Relaxed structures: W(110) on CaO(110) (rock salt structure)

The metal film is strained to fit the substrate, and the learned potential PET-MAD placed it. DFT then relaxed the substrate's upper half and the film's two nearest planes, with the rest of the film rigid.

The substrate's slab alone (20 Ca and 20 O atoms), relaxed in r2SCAN+rVV10:
40
Lattice="6.7596 4.7797 0 -6.7596 4.7797 0 0 0 26.9467" pbc="T T F"
Ca -1.693 2.391 5.5
Ca 1.687 2.391 5.5
O -5.069 4.779 5.531
O -1.689 4.779 5.531
O 1.691 4.779 5.531
O 5.071 4.779 5.531
Ca -1.693 7.17 5.5
Ca 1.687 7.17 5.5
O -3.38 2.39 7.043
O -0.001 2.39 7.043
O 3.379 2.39 7.043
Ca -6.759 4.778 7.042
Ca -3.379 4.778 7.042
Ca 0.001 4.778 7.042
Ca 3.381 4.778 7.042
O -0.001 7.17 7.043
Ca -1.69 2.39 8.795
Ca 1.69 2.39 8.795
O -5.07 4.78 8.795
O -1.69 4.78 8.795
O 1.69 4.78 8.795
O 5.07 4.78 8.795
Ca -1.69 7.17 8.795
Ca 1.69 7.17 8.795
Ca 0.002 0.001 10.551
O -3.381 2.39 10.554
O -0.001 2.39 10.554
O 3.379 2.39 10.554
Ca -3.378 4.78 10.551
Ca 0.002 4.78 10.551
Ca 3.381 4.78 10.551
O -0.001 7.17 10.554
Ca -1.691 2.395 12.093
Ca 1.688 2.395 12.093
O -5.071 4.771 12.06
O -1.691 4.771 12.06
O 1.688 4.771 12.06
O 5.068 4.771 12.06
Ca -1.691 7.175 12.093
Ca 1.689 7.175 12.093

The strained film alone (36 W atoms), relaxed in r2SCAN+rVV10:
36
Lattice="6.7596 4.7797 0 -6.7596 4.7797 0 0 0 26.9467" pbc="T T F"
W -0.395 0.696 14.435
W -2.648 2.289 14.435
W 0.356 3.351 14.435
W -4.902 3.882 14.435
W 3.36 4.413 14.435
W -1.897 4.944 14.435
W 1.107 6.006 14.435
W -4.151 6.537 14.435
W -1.146 7.6 14.435
W 1.109 1.226 16.578
W -1.144 2.82 16.578
W 1.86 3.882 16.578
W -3.397 4.413 16.578
W 4.864 4.944 16.578
W -0.393 5.475 16.578
W 2.611 6.537 16.578
W -2.646 7.068 16.578
W 0.358 8.13 16.578
W -0.393 0.695 18.815
W -2.646 2.288 18.815
W 0.358 3.35 18.815
W -4.899 3.881 18.815
W 3.363 4.412 18.815
W -1.895 4.943 18.815
W 1.109 6.006 18.815
W -4.148 6.537 18.815
W -1.144 7.599 18.815
W 1.109 1.226 21.05
W -1.144 2.819 21.05
W 1.86 3.881 21.05
W -3.397 4.412 21.05
W 4.865 4.943 21.05
W -0.393 5.475 21.05
W 2.611 6.537 21.05
W -2.646 7.068 21.05
W 0.358 8.13 21.05
